Relaxed structures from a DFT study of an adlayer of chd on Al-terminated RuAl(100)

They can include metastable forms and reference structures, such as a clean host or a free molecule. Learned potentials proposed many of the starting structures, and made any amorphous part.

A slab (Al72C48H64Ru54), relaxed in rev-vdW-DF2 with the first 72 atoms held:
238
Lattice="12.6974 0 0 0 12.6974 0 0 0 27.5" pbc="T T F"
Al 0 0 6
Al 4.233 0 6
Al 8.465 0 6
Al 2.116 2.116 6
Al 6.349 2.116 6
Al 10.581 2.116 6
Al 0 4.233 6
Al 4.233 4.233 6
Al 8.465 4.233 6
Al 2.116 6.349 6
Al 6.349 6.349 6
Al 10.581 6.349 6
Al 0 8.465 6
Al 4.233 8.465 6
Al 8.465 8.465 6
Al 2.116 10.581 6
Al 6.349 10.581 6
Al 10.581 10.581 6
Ru 2.116 0 7.496
Ru 6.349 0 7.496
Ru 10.581 0 7.496
Ru 0 2.116 7.496
Ru 4.233 2.116 7.496
Ru 8.465 2.116 7.496
Ru 2.116 4.233 7.496
Ru 6.349 4.233 7.496
Ru 10.581 4.233 7.496
Ru 0 6.349 7.496
Ru 4.233 6.349 7.496
Ru 8.465 6.349 7.496
Ru 2.116 8.465 7.496
Ru 6.349 8.465 7.496
Ru 10.581 8.465 7.496
Ru 0 10.581 7.496
Ru 4.233 10.581 7.496
Ru 8.465 10.581 7.496
Al 0 0 8.993
Al 4.233 0 8.993
Al 8.465 0 8.993
Al 2.116 2.116 8.993
Al 6.349 2.116 8.993
Al 10.581 2.116 8.993
Al 0 4.233 8.993
Al 4.233 4.233 8.993
Al 8.465 4.233 8.993
Al 2.116 6.349 8.993
Al 6.349 6.349 8.993
Al 10.581 6.349 8.993
Al 0 8.465 8.993
Al 4.233 8.465 8.993
Al 8.465 8.465 8.993
Al 2.116 10.581 8.993
Al 6.349 10.581 8.993
Al 10.581 10.581 8.993
Ru 2.116 0 10.489
Ru 6.349 0 10.489
Ru 10.581 0 10.489
Ru 0 2.116 10.489
Ru 4.233 2.116 10.489
Ru 8.465 2.116 10.489
Ru 2.116 4.233 10.489
Ru 6.349 4.233 10.489
Ru 10.581 4.233 10.489
Ru 0 6.349 10.489
Ru 4.233 6.349 10.489
Ru 8.465 6.349 10.489
Ru 2.116 8.465 10.489
Ru 6.349 8.465 10.489
Ru 10.581 8.465 10.489
Ru 0 10.581 10.489
Ru 4.233 10.581 10.489
Ru 8.465 10.581 10.489
Al 8.459 12.676 11.943
Al 0.035 0.017 11.989
Al 2.138 2.077 12.002
Al 6.34 2.135 11.953
Al 10.614 2.146 11.987
Al 4.193 4.22 11.992
Al 12.661 4.217 11.963
Al 8.45 4.254 11.976
Al 2.1 6.336 11.951
Al 6.359 6.359 11.98
Al 10.582 6.367 11.98
Al 0.019 8.432 11.991
Al 4.28 8.488 11.971
Al 8.476 8.454 11.976
Al 2.119 10.598 11.981
Al 6.344 10.577 11.995
Al 10.572 10.583 11.968
Al 4.189 12.691 11.978
Ru 6.29 0.032 13.435
Ru 10.612 0.019 13.445
Ru 8.462 2.142 13.416
Ru 2.203 8.475 13.446
Ru 12.692 10.576 13.447
Ru 0.045 2.128 13.529
Ru 4.272 2.085 13.514
Ru 2.03 4.192 13.477
Ru 6.291 4.249 13.477
Ru 10.55 4.286 13.509
Ru 8.47 6.345 13.506
Ru 12.67 6.276 13.526
Ru 4.236 6.374 13.458
Ru 6.397 8.469 13.511
Ru 10.592 8.484 13.49
Ru 8.483 10.542 13.511
Ru 4.215 10.592 13.532
Ru 2.13 12.653 13.614
Al 8.46 0.01 14.663
Al 2.115 6.339 14.741
Al 10.532 2.155 14.921
Al 4.118 4.257 14.943
Al 0.067 8.421 14.86
Al 12.657 0.005 14.984
Al 2.207 2.07 15.025
Al 6.371 2.141 14.969
Al 8.437 4.231 14.982
Al 6.348 6.352 14.99
Al 4.334 8.512 15.035
Al 6.403 10.643 14.954
Al 10.583 10.588 14.997
Al 12.593 4.165 15.145
Al 10.606 6.409 15.062
Al 8.5 8.454 15.057
Al 2.048 10.535 15.065
Al 4.235 12.672 15.147
H 4.66 6.139 16.455
H 8.189 6.77 16.63
H 6.806 12.521 16.552
H 11.841 1.612 16.704
H 8.017 1.711 16.706
H 6.713 4.453 16.662
H 4.195 10.963 16.727
H 0.275 11.254 16.674
C 7.158 2.419 16.83
C 7.644 3.869 16.812
H 10.905 8.142 16.812
C 0.646 8.645 16.756
H 6.109 8.789 16.775
H 2.73 9.041 16.758
C 6.295 11.553 16.768
H 10.025 12.116 16.813
C 11.068 2.405 16.859
C 2.598 2.769 16.885
C 3.675 3.877 16.872
C 5.528 6.717 16.869
C 10.327 7.209 16.923
C 8.848 7.623 16.933
C 5.176 8.206 16.901
C 1.811 9.651 16.917
C 10.81 11.321 16.874
C 12.176 12.009 16.886
H 1.632 3.303 16.973
C 11.792 3.75 17.02
H 11.016 4.538 17.021
C 4.804 11.859 17.003
H 4.635 3.373 17.132
H 0.951 6.43 17.161
H 12.458 9.139 17.193
C 1.004 7.451 17.578
H 8.092 10.883 17.748
H 9.624 1.12 17.945
H 3.287 5.865 17.894
H 3.879 1.539 18.004
C 3.304 4.78 18.013
C 7.021 10.971 17.976
H 5.78 1.237 18.092
C 2.875 1.954 18.13
C 10.323 1.957 18.05
C 6.459 2.086 18.09
H 9.32 4.057 18.116
C 8.271 4.357 18.115
H 8.246 5.452 18.131
H 0.716 0.541 18.223
H 2.212 1.089 18.236
H 5.907 5.034 18.208
C 5.773 6.113 18.186
H 11.817 6.338 18.242
C 4.531 8.6 18.231
H 6.657 9.96 18.158
H 9.667 10.01 18.202
C 10.593 10.592 18.197
C 12.517 12.623 18.176
C 10.753 6.582 18.254
C 8.354 8.024 18.254
H 3.544 8.124 18.278
H 7.314 8.31 18.304
H 4.382 9.68 18.274
H 11.405 9.865 18.342
H 0.502 2.918 18.405
C 12.488 3.754 18.389
H 10.214 5.646 18.398
C 1.83 10.127 18.366
C 4.48 12.113 18.431
H 1.113 10.94 18.518
H 0.383 4.664 18.563
H 2.806 10.537 18.625
H 3.436 12.29 18.678
C 1.429 7.631 18.841
C 6.646 2.742 19.248
C 2.948 4.258 19.199
C 10.543 2.436 19.293
C 6.808 11.758 19.273
C 11.81 12.455 19.317
H 7.396 12.696 19.267
C 2.858 2.784 19.443
C 7.626 3.85 19.425
C 5.7 6.744 19.377
C 9.053 7.979 19.408
C 1.487 9.012 19.415
C 10.627 11.545 19.397
H 1.725 6.783 19.465
C 10.449 7.456 19.475
C 5.267 8.159 19.502
C 5.354 12.062 19.457
H 9.69 12.136 19.453
C 11.533 3.516 19.573
H 11.182 8.279 19.568
H 6.111 8.829 19.762
H 11.002 4.445 19.857
H 0.506 9.251 19.869
H 1.941 2.577 20.027
H 7.159 4.681 19.978
H 2.678 4.922 20.029
H 9.993 2.007 20.137
H 6.087 2.418 20.134
H 3.689 2.45 20.093
H 8.426 3.496 20.102
H 7.186 11.17 20.13
H 12.143 0.266 20.227
H 5.874 6.174 20.295
H 8.563 8.297 20.336
H 2.205 9.047 20.251
H 10.658 10.967 20.339
H 10.577 6.857 20.397
H 4.574 8.256 20.36
H 12.126 3.248 20.47
H 4.987 12.248 20.472

A slab (Al72C48H64Ru54), relaxed in rev-vdW-DF2 with the first 72 atoms held:
238
Lattice="12.6974 0 0 0 12.6974 0 0 0 27.5" pbc="T T F"
Al 0 0 6
Al 4.233 0 6
Al 8.465 0 6
Al 2.116 2.116 6
Al 6.349 2.116 6
Al 10.581 2.116 6
Al 0 4.233 6
Al 4.233 4.233 6
Al 8.465 4.233 6
Al 2.116 6.349 6
Al 6.349 6.349 6
Al 10.581 6.349 6
Al 0 8.465 6
Al 4.233 8.465 6
Al 8.465 8.465 6
Al 2.116 10.581 6
Al 6.349 10.581 6
Al 10.581 10.581 6
Ru 2.116 0 7.496
Ru 6.349 0 7.496
Ru 10.581 0 7.496
Ru 0 2.116 7.496
Ru 4.233 2.116 7.496
Ru 8.465 2.116 7.496
Ru 2.116 4.233 7.496
Ru 6.349 4.233 7.496
Ru 10.581 4.233 7.496
Ru 0 6.349 7.496
Ru 4.233 6.349 7.496
Ru 8.465 6.349 7.496
Ru 2.116 8.465 7.496
Ru 6.349 8.465 7.496
Ru 10.581 8.465 7.496
Ru 0 10.581 7.496
Ru 4.233 10.581 7.496
Ru 8.465 10.581 7.496
Al 0 0 8.993
Al 4.233 0 8.993
Al 8.465 0 8.993
Al 2.116 2.116 8.993
Al 6.349 2.116 8.993
Al 10.581 2.116 8.993
Al 0 4.233 8.993
Al 4.233 4.233 8.993
Al 8.465 4.233 8.993
Al 2.116 6.349 8.993
Al 6.349 6.349 8.993
Al 10.581 6.349 8.993
Al 0 8.465 8.993
Al 4.233 8.465 8.993
Al 8.465 8.465 8.993
Al 2.116 10.581 8.993
Al 6.349 10.581 8.993
Al 10.581 10.581 8.993
Ru 2.116 0 10.489
Ru 6.349 0 10.489
Ru 10.581 0 10.489
Ru 0 2.116 10.489
Ru 4.233 2.116 10.489
Ru 8.465 2.116 10.489
Ru 2.116 4.233 10.489
Ru 6.349 4.233 10.489
Ru 10.581 4.233 10.489
Ru 0 6.349 10.489
Ru 4.233 6.349 10.489
Ru 8.465 6.349 10.489
Ru 2.116 8.465 10.489
Ru 6.349 8.465 10.489
Ru 10.581 8.465 10.489
Ru 0 10.581 10.489
Ru 4.233 10.581 10.489
Ru 8.465 10.581 10.489
Al 4.233 4.238 11.938
Al 6.337 6.355 11.945
Al 0.025 0.016 12.003
Al 8.494 0.004 11.981
Al 2.092 2.069 11.972
Al 6.348 2.12 11.96
Al 10.571 2.102 11.996
Al 8.474 4.22 11.973
Al 12.672 4.243 11.962
Al 10.604 6.339 11.965
Al 2.108 6.358 11.985
Al 4.194 8.471 11.977
Al 8.432 8.498 11.968
Al 12.679 8.475 11.999
Al 2.134 10.567 11.988
Al 6.358 10.613 11.995
Al 10.606 10.581 11.989
Al 4.258 12.655 11.985
Ru 4.21 2.064 13.424
Ru 2.065 4.182 13.419
Ru 8.487 6.375 13.41
Ru 6.406 0.052 13.516
Ru 8.439 2.108 13.493
Ru 12.685 2.159 13.506
Ru 6.363 4.221 13.479
Ru 10.585 4.226 13.494
Ru 12.682 6.347 13.514
Ru 4.209 6.371 13.496
Ru 10.52 8.445 13.468
Ru 2.072 8.47 13.517
Ru 6.286 8.505 13.467
Ru 0.038 10.608 13.52
Ru 4.261 10.559 13.546
Ru 8.504 10.617 13.498
Ru 2.172 12.634 13.527
Ru 10.628 12.681 13.523
Al 4.221 4.212 14.654
Al 6.358 6.365 14.711
Al 8.446 4.248 14.933
Al 2.131 6.338 14.941
Al 2.119 2.046 14.972
Al 10.597 2.12 14.994
Al 6.32 2.183 15.022
Al 10.53 6.344 15.021
Al 8.379 8.473 14.96
Al 12.623 8.465 14.99
Al 10.589 10.534 15.023
Al 6.44 10.645 15.004
Al 4.315 12.674 15.042
Al 0.051 0.037 15.05
Al 8.543 0.033 15.078
Al 12.668 4.292 15.077
Al 4.173 8.428 15.067
Al 2.134 10.511 15.121
H 2.454 4.403 16.128
H 4.41 2.499 16.302
H 8.934 2.612 16.543
H 7.99 6 16.461
H 0.571 2.522 16.719
H 10.714 4.712 16.709
C 2.018 5.292 16.7
H 5.799 9.302 16.711
H 6.057 0.003 16.835
C 9.783 1.943 16.841
C 5.295 2 16.81
C 8.583 5.097 16.753
H 0.014 6.029 16.849
H 3.77 10.761 16.756
H 12.09 10.839 16.85
C 0.79 0.392 16.933
C 5.062 0.488 16.905
C 1.409 1.794 16.865
C 10.027 5.572 16.888
H 2.535 7.966 16.922
H 10.992 8.015 16.895
C 11.853 8.712 16.858
C 7.888 8.918 16.868
C 6.725 9.914 16.871
C 11.24 10.12 16.901
H 1.644 12.385 16.921
C 9.218 0.525 16.956
C 0.534 5.058 16.959
C 3.425 8.63 16.969
C 2.911 10.083 17.006
H 10.083 12.539 17.058
H 8.795 9.479 17.161
H 3.981 5.465 17.633
H 6.699 7.317 17.695
H 6.836 4.832 17.916
C 2.907 5.413 17.855
C 7.621 7.878 17.944
H 7.925 3.466 18.049
H 5.417 3.801 18.032
C 7.896 4.563 18.017
H 8.437 7.163 17.974
H 0.876 9.213 17.979
H 11.765 0.794 18.134
H 7.535 1.145 18.147
C 2.091 2.178 18.131
C 10.276 2.494 18.127
C 5.394 2.713 18.09
H 2.857 2.953 18.106
H 10.854 3.411 18.09
H 0.523 7.504 18.076
C 0.054 8.5 18.071
C 4.42 0.084 18.229
C 12.684 0.205 18.223
H 3.381 0.414 18.226
C 8.373 0.434 18.224
C 10.367 6.096 18.233
H 4.562 7.253 18.242
C 10.532 10.324 18.204
C 6.612 10.519 18.223
H 11.294 6.653 18.336
C 4.169 8.278 18.268
H 9.693 11.017 18.262
H 6.18 11.5 18.325
H 4.39 11.697 18.342
H 7.944 12.133 18.326
H 0.406 3.458 18.434
C 0.241 4.532 18.372
H 5.028 8.941 18.391
C 2.464 10.513 18.361
H 2.003 11.491 18.448
H 12.369 11.861 18.356
H 11.889 4.695 18.622
C 2.499 5.38 19.137
C 1.767 1.662 19.329
C 10.009 1.97 19.335
C 5.344 2.142 19.308
C 10.901 9.695 19.333
C 7 9.891 19.347
C 8.381 5.094 19.386
C 9.66 5.854 19.351
C 7.494 8.487 19.355
C 12.065 8.763 19.428
C 0.701 0.639 19.524
C 5.083 0.683 19.479
C 9.163 0.753 19.502
C 1.063 5.184 19.497
C 3.308 8.482 19.518
C 2.663 9.825 19.499
H 2.53 7.698 19.589
H 6.016 0.149 19.745
H 0.613 6.149 19.805
H 9.798 12.588 19.793
H 3.235 5.468 19.943
H 7.606 5.731 19.851
H 11.737 7.825 19.915
H 8.475 8.436 19.865
H 6.812 7.871 19.973
H 8.494 4.239 20.078
H 0.117 9.188 20.125
H 1.128 12.463 20.056
H 12.636 1.036 20.224
H 2.312 2.004 20.217
H 10.428 2.447 20.229
H 5.428 2.772 20.2
H 4.41 0.526 20.342
H 8.459 0.895 20.344
H 10.023 6.257 20.304
H 10.34 9.887 20.255
H 6.909 10.41 20.309
H 0.994 4.542 20.395
H 3.932 8.365 20.424
H 2.315 10.253 20.446

A slab (Al72C54H72Ru54), relaxed in rev-vdW-DF2 with the first 72 atoms held:
252
Lattice="12.6974 0 0 0 12.6974 0 0 0 27.5" pbc="T T F"
Al 0 0 6
Al 4.233 0 6
Al 8.465 0 6
Al 2.116 2.116 6
Al 6.349 2.116 6
Al 10.581 2.116 6
Al 0 4.233 6
Al 4.233 4.233 6
Al 8.465 4.233 6
Al 2.116 6.349 6
Al 6.349 6.349 6
Al 10.581 6.349 6
Al 0 8.465 6
Al 4.233 8.465 6
Al 8.465 8.465 6
Al 2.116 10.581 6
Al 6.349 10.581 6
Al 10.581 10.581 6
Ru 2.116 0 7.496
Ru 6.349 0 7.496
Ru 10.581 0 7.496
Ru 0 2.116 7.496
Ru 4.233 2.116 7.496
Ru 8.465 2.116 7.496
Ru 2.116 4.233 7.496
Ru 6.349 4.233 7.496
Ru 10.581 4.233 7.496
Ru 0 6.349 7.496
Ru 4.233 6.349 7.496
Ru 8.465 6.349 7.496
Ru 2.116 8.465 7.496
Ru 6.349 8.465 7.496
Ru 10.581 8.465 7.496
Ru 0 10.581 7.496
Ru 4.233 10.581 7.496
Ru 8.465 10.581 7.496
Al 0 0 8.993
Al 4.233 0 8.993
Al 8.465 0 8.993
Al 2.116 2.116 8.993
Al 6.349 2.116 8.993
Al 10.581 2.116 8.993
Al 0 4.233 8.993
Al 4.233 4.233 8.993
Al 8.465 4.233 8.993
Al 2.116 6.349 8.993
Al 6.349 6.349 8.993
Al 10.581 6.349 8.993
Al 0 8.465 8.993
Al 4.233 8.465 8.993
Al 8.465 8.465 8.993
Al 2.116 10.581 8.993
Al 6.349 10.581 8.993
Al 10.581 10.581 8.993
Ru 2.116 0 10.489
Ru 6.349 0 10.489
Ru 10.581 0 10.489
Ru 0 2.116 10.489
Ru 4.233 2.116 10.489
Ru 8.465 2.116 10.489
Ru 2.116 4.233 10.489
Ru 6.349 4.233 10.489
Ru 10.581 4.233 10.489
Ru 0 6.349 10.489
Ru 4.233 6.349 10.489
Ru 8.465 6.349 10.489
Ru 2.116 8.465 10.489
Ru 6.349 8.465 10.489
Ru 10.581 8.465 10.489
Ru 0 10.581 10.489
Ru 4.233 10.581 10.489
Ru 8.465 10.581 10.489
Al 0.027 0.029 11.964
Al 4.263 0.003 11.99
Al 8.5 0.014 11.982
Al 2.124 2.113 11.984
Al 6.364 2.1 11.981
Al 10.573 2.11 11.983
Al 4.24 4.249 11.981
Al 8.463 4.239 11.985
Al 12.695 4.24 11.975
Al 2.106 6.335 11.973
Al 6.323 6.348 11.995
Al 10.556 6.33 11.983
Al 4.22 8.466 11.972
Al 8.435 8.469 11.983
Al 12.685 8.468 11.972
Al 2.125 10.57 11.979
Al 6.357 10.57 11.973
Al 10.571 10.579 11.963
Ru 12.666 10.62 13.448
Ru 4.285 2.137 13.487
Ru 8.463 2.128 13.497
Ru 12.681 2.157 13.481
Ru 2.129 4.229 13.469
Ru 6.343 4.215 13.498
Ru 10.573 4.21 13.504
Ru 12.652 6.343 13.479
Ru 4.198 6.376 13.515
Ru 8.414 6.368 13.482
Ru 2.088 8.434 13.451
Ru 10.561 8.446 13.46
Ru 6.287 8.478 13.51
Ru 4.259 10.577 13.499
Ru 8.49 10.598 13.473
Ru 6.411 12.646 13.489
Ru 2.153 12.68 13.463
Ru 10.672 12.684 13.492
Al 2.208 2.112 14.893
Al 12.693 8.437 14.933
Al 8.448 8.486 14.94
Al 2.018 10.542 14.898
Al 0.101 0.106 15.032
Al 6.375 1.996 15.043
Al 10.593 2.126 15.046
Al 8.399 4.248 14.985
Al 0.014 4.269 15.012
Al 4.271 4.268 15.022
Al 2.081 6.336 14.981
Al 10.48 6.311 15.018
Al 6.285 6.403 15.042
Al 10.616 10.519 15.038
Al 4.273 12.676 14.976
Al 8.571 12.688 14.951
Al 4.119 8.543 15.06
Al 6.397 10.561 15.086
H 0.746 2.69 16.518
H 8.885 2.343 16.597
H 5.921 4.049 16.571
H 2.539 4.71 16.551
H 12.367 10.775 16.614
H 10.684 4.647 16.67
H 7.934 5.91 16.726
H 11.076 8.025 16.732
H 3.189 11.035 16.653
C 9.408 0.263 16.793
C 1.536 1.935 16.763
H 4.789 2.239 16.8
H 12.45 5.9 16.764
H 4.579 6.764 16.785
C 11.988 8.651 16.805
H 6.121 8.93 16.809
C 8.252 9.232 16.816
H 8.925 10.108 16.78
C 2.438 10.22 16.825
H 10.365 12.404 16.766
C 4.997 0.131 16.879
C 0.857 0.578 16.891
C 5.633 1.521 16.912
C 9.782 1.738 16.89
C 5.076 4.689 16.94
C 0.392 5.007 16.9
C 8.573 5.016 16.855
C 1.829 5.517 16.869
C 10.012 5.51 16.891
C 5.497 6.165 16.935
H 2.506 8.082 16.902
C 3.232 8.918 16.906
C 6.83 9.779 16.95
C 11.505 10.105 16.862
H 5.838 12.11 16.852
H 1.669 12.534 16.93
H 7.543 0.121 17.83
H 8.379 7.335 17.791
H 2.72 3.358 17.93
H 8.515 11.38 17.919
H 3.181 0.325 18.005
C 2.158 2.432 18.002
H 0.218 7.118 17.995
C 0.069 8.195 18.034
H 9.796 8.32 17.956
C 8.706 8.354 17.972
H 1.074 8.602 17.989
C 8.57 12.464 17.958
H 12.07 1.42 18.143
H 8.535 3.291 18.1
C 8.145 4.303 18.135
H 3.312 6.492 18.143
C 1.763 10.586 18.103
H 0.926 11.266 18.068
C 4.155 12.544 18.125
C 0.082 0.591 18.205
C 6.28 1.743 18.242
H 7.061 4.218 18.161
C 12.686 4.36 18.232
C 2.355 5.984 18.157
C 10.387 6.027 18.228
C 3.993 8.927 18.22
H 4.703 9.752 18.18
C 11.083 10.498 18.229
H 3.952 11.478 18.19
C 10.125 2.131 18.283
H 7.145 2.385 18.296
H 4.46 3.122 18.348
H 0.276 3.314 18.26
C 4.737 4.164 18.272
H 11.604 4.373 18.306
C 6.117 6.612 18.272
H 11.275 6.638 18.28
H 6.278 7.691 18.275
H 4.594 8.039 18.33
C 6.623 10.313 18.335
H 10.529 11.42 18.333
H 10.635 3.079 18.432
H 7.111 6.189 18.37
H 12.164 12.399 18.367
H 5.95 11.151 18.484
C 1.928 1.934 19.23
C 2.14 10.169 19.322
C 9.03 0.168 19.37
C 0.956 0.825 19.449
C 5.849 1.222 19.401
C 9.8 1.438 19.39
C 4.859 4.813 19.448
C 1.785 5.748 19.356
C 9.774 5.752 19.39
C 12.172 8.579 19.396
C 8.276 8.768 19.395
C 7.239 9.833 19.428
C 11.415 9.857 19.361
C 4.723 0.264 19.497
C 8.604 4.854 19.499
C 0.509 5.014 19.52
C 5.359 6.204 19.546
C 3.183 9.131 19.501
H 1.486 12.6 19.749
H 4.522 6.886 19.787
H 11.501 7.792 19.792
H 2.686 8.191 19.816
H 12.45 5.7 19.949
H 9.615 12.063 19.859
H 8.133 0.269 20.01
H 7.788 5.361 20.042
H 7.929 7.876 19.95
H 9.153 9.125 19.963
H 3.905 0.694 20.106
H 2.401 2.408 20.098
H 8.859 3.99 20.146
H 0.29 8.641 20.14
H 5.052 12.074 20.074
H 1.592 10.519 20.202
H 0.297 1.076 20.304
H 6.367 1.496 20.327
H 0.635 4.231 20.292
H 2.286 6.098 20.265
H 10.161 6.195 20.316
H 3.877 9.388 20.324
H 11.091 10.281 20.32
H 10.117 1.827 20.365
H 4.593 4.281 20.369
H 6.036 6.305 20.416
H 7.015 10.29 20.4

A slab (Al72C54H72Ru54), relaxed in rev-vdW-DF2 with the first 72 atoms held:
252
Lattice="12.6974 0 0 0 12.6974 0 0 0 27.5" pbc="T T F"
Al 0 0 6
Al 4.233 0 6
Al 8.465 0 6
Al 2.116 2.116 6
Al 6.349 2.116 6
Al 10.581 2.116 6
Al 0 4.233 6
Al 4.233 4.233 6
Al 8.465 4.233 6
Al 2.116 6.349 6
Al 6.349 6.349 6
Al 10.581 6.349 6
Al 0 8.465 6
Al 4.233 8.465 6
Al 8.465 8.465 6
Al 2.116 10.581 6
Al 6.349 10.581 6
Al 10.581 10.581 6
Ru 2.116 0 7.496
Ru 6.349 0 7.496
Ru 10.581 0 7.496
Ru 0 2.116 7.496
Ru 4.233 2.116 7.496
Ru 8.465 2.116 7.496
Ru 2.116 4.233 7.496
Ru 6.349 4.233 7.496
Ru 10.581 4.233 7.496
Ru 0 6.349 7.496
Ru 4.233 6.349 7.496
Ru 8.465 6.349 7.496
Ru 2.116 8.465 7.496
Ru 6.349 8.465 7.496
Ru 10.581 8.465 7.496
Ru 0 10.581 7.496
Ru 4.233 10.581 7.496
Ru 8.465 10.581 7.496
Al 0 0 8.993
Al 4.233 0 8.993
Al 8.465 0 8.993
Al 2.116 2.116 8.993
Al 6.349 2.116 8.993
Al 10.581 2.116 8.993
Al 0 4.233 8.993
Al 4.233 4.233 8.993
Al 8.465 4.233 8.993
Al 2.116 6.349 8.993
Al 6.349 6.349 8.993
Al 10.581 6.349 8.993
Al 0 8.465 8.993
Al 4.233 8.465 8.993
Al 8.465 8.465 8.993
Al 2.116 10.581 8.993
Al 6.349 10.581 8.993
Al 10.581 10.581 8.993
Ru 2.116 0 10.489
Ru 6.349 0 10.489
Ru 10.581 0 10.489
Ru 0 2.116 10.489
Ru 4.233 2.116 10.489
Ru 8.465 2.116 10.489
Ru 2.116 4.233 10.489
Ru 6.349 4.233 10.489
Ru 10.581 4.233 10.489
Ru 0 6.349 10.489
Ru 4.233 6.349 10.489
Ru 8.465 6.349 10.489
Ru 2.116 8.465 10.489
Ru 6.349 8.465 10.489
Ru 10.581 8.465 10.489
Ru 0 10.581 10.489
Ru 4.233 10.581 10.489
Ru 8.465 10.581 10.489
Al 0.018 0.017 11.975
Al 4.265 0.014 11.98
Al 8.495 0.011 11.968
Al 2.117 2.112 11.976
Al 6.351 2.103 11.985
Al 10.571 2.117 11.984
Al 0.004 4.249 11.975
Al 4.255 4.249 11.978
Al 8.477 4.236 11.988
Al 2.108 6.342 11.977
Al 6.343 6.345 11.989
Al 10.569 6.334 11.988
Al 4.194 8.473 11.968
Al 8.437 8.472 11.99
Al 12.676 8.464 11.977
Al 2.115 10.564 11.98
Al 6.353 10.571 11.962
Al 10.572 10.566 11.977
Ru 4.249 2.145 13.488
Ru 8.463 2.113 13.483
Ru 12.68 2.164 13.459
Ru 2.159 4.23 13.465
Ru 6.364 4.221 13.497
Ru 10.592 4.229 13.528
Ru 12.675 6.345 13.492
Ru 4.212 6.379 13.5
Ru 8.443 6.359 13.498
Ru 2.069 8.433 13.476
Ru 10.555 8.431 13.489
Ru 6.253 8.48 13.471
Ru 4.238 10.6 13.486
Ru 8.478 10.618 13.483
Ru 12.671 10.599 13.466
Ru 6.41 12.636 13.474
Ru 2.163 12.679 13.455
Ru 10.632 12.677 13.493
Al 2.158 2.107 14.919
Al 8.409 8.497 14.879
Al 2.025 10.565 14.94
Al 4.277 0.007 14.984
Al 8.539 -0.001 15.006
Al 0.065 0.093 14.95
Al 6.371 2.021 14.965
Al 10.589 2.121 15.006
Al 8.448 4.232 14.979
Al 0.077 4.258 14.991
Al 4.293 4.272 15.048
Al 2.137 6.317 15.027
Al 6.296 6.398 15.006
Al 12.675 8.418 14.972
Al 4.102 8.562 15.046
Al 10.534 6.3 15.099
Al 6.315 10.544 15.058
Al 10.601 10.513 15.051
H 8.867 2.406 16.519
H 8.032 5.787 16.545
H 6.031 4.046 16.576
H 12.371 10.754 16.558
H 6.875 8.121 16.732
C 7.708 8.837 16.729
H 7.881 10.971 16.654
H 3.309 11.107 16.726
H 10.319 12.444 16.66
C 0.731 0.563 16.817
C 5.72 1.557 16.842
C 1.488 1.899 16.788
H 4.894 2.294 16.781
H 0.696 2.666 16.771
H 2.608 4.608 16.776
H 10.801 4.578 16.784
H 12.537 5.851 16.751
H 4.627 6.721 16.777
H 11.011 8.034 16.807
C 11.936 8.642 16.842
H 5.917 12.163 16.771
C 5.07 0.169 16.859
C 9.372 0.295 16.855
C 9.728 1.777 16.871
C 5.156 4.659 16.918
C 0.522 4.98 16.866
C 8.715 4.978 16.915
C 1.961 5.499 16.901
C 5.558 6.137 16.925
H 2.466 8.2 16.869
C 3.247 8.983 16.898
C 11.512 10.113 16.889
C 7.103 10.207 16.91
C 2.522 10.329 16.867
H 1.497 12.476 16.915
C 10.16 5.455 16.997
H 8.97 7.436 17.636
H 9.599 9.079 17.67
C 8.698 8.474 17.811
H 11.502 0.402 17.922
H 3.331 1.776 17.893
C 12.55 0.638 18.016
C 2.313 2.135 18.042
H 0.192 7.134 18.033
H 1.005 8.679 18.022
C 6.501 1.784 18.088
H 7.427 2.352 18.052
H 12.08 3.518 18.1
H 7.092 4.19 18.142
C 0.165 4.273 18.125
C 0.024 8.209 18.072
H 4.962 9.47 18.06
H 3.281 12.688 18.102
C 10.047 2.324 18.186
H 2.39 3.212 18.202
H 10.386 3.348 18.203
C 8.12 4.523 18.17
C 2.377 6.134 18.235
C 6.193 6.622 18.244
C 4.063 8.859 18.172
C 1.856 10.657 18.169
H 0.988 11.312 18.195
H 8.926 11.372 18.194
C 4.352 12.503 18.168
C 8.798 12.454 18.167
H 7.724 12.632 18.173
H 4.42 3.127 18.32
C 4.807 4.133 18.261
H 3.464 6.114 18.276
H 7.251 6.371 18.262
H 2.101 7.183 18.271
H 6.166 7.708 18.285
H 4.398 7.837 18.274
C 6.758 10.448 18.338
C 11.213 10.567 18.263
H 4.401 11.419 18.293
C 10.542 5.964 18.404
H 10.831 11.566 18.365
H 11.623 5.998 18.493
H 10.214 6.99 18.546
H 6.154 11.313 18.578
C 0.303 1.12 19.186
C 6.12 1.297 19.278
C 1.733 1.493 19.335
C 0.735 4.512 19.315
C 8.253 8.674 19.271
C 9.846 1.712 19.373
C 8.688 4.58 19.397
C 5.047 4.729 19.44
C 12.138 8.58 19.44
C 7.242 9.758 19.389
C 11.468 9.905 19.404
C 2.288 10.221 19.361
C 9.35 0.322 19.486
C 4.905 0.458 19.466
C 1.845 5.473 19.526
C 3.389 9.235 19.505
H 2.283 0.564 19.568
C 10.028 5.17 19.618
C 5.594 6.101 19.561
H 7.893 7.739 19.735
H 11.452 7.807 19.83
H 4.122 1.083 19.932
H 10.748 4.383 19.917
H 4.801 6.778 19.942
H 9.141 8.964 19.868
H 10.16 12.387 19.901
H 12.321 1.227 20.037
H 2.985 8.328 20.002
H 2.667 4.951 20.052
H 6.721 1.523 20.165
H 1.891 2.16 20.198
H 0.381 3.956 20.191
H 1.518 6.262 20.233
H 0.269 8.615 20.174
H 4.167 9.606 20.202
H 5.107 12.374 20.223
H 8.554 0.262 20.252
H 10.075 2.256 20.296
H 8.124 4.199 20.255
H 6.379 6.129 20.34
H 1.755 10.542 20.265
H 4.809 4.184 20.361
H 6.93 10.057 20.397
H 11.221 10.385 20.358
H 9.995 5.848 20.492
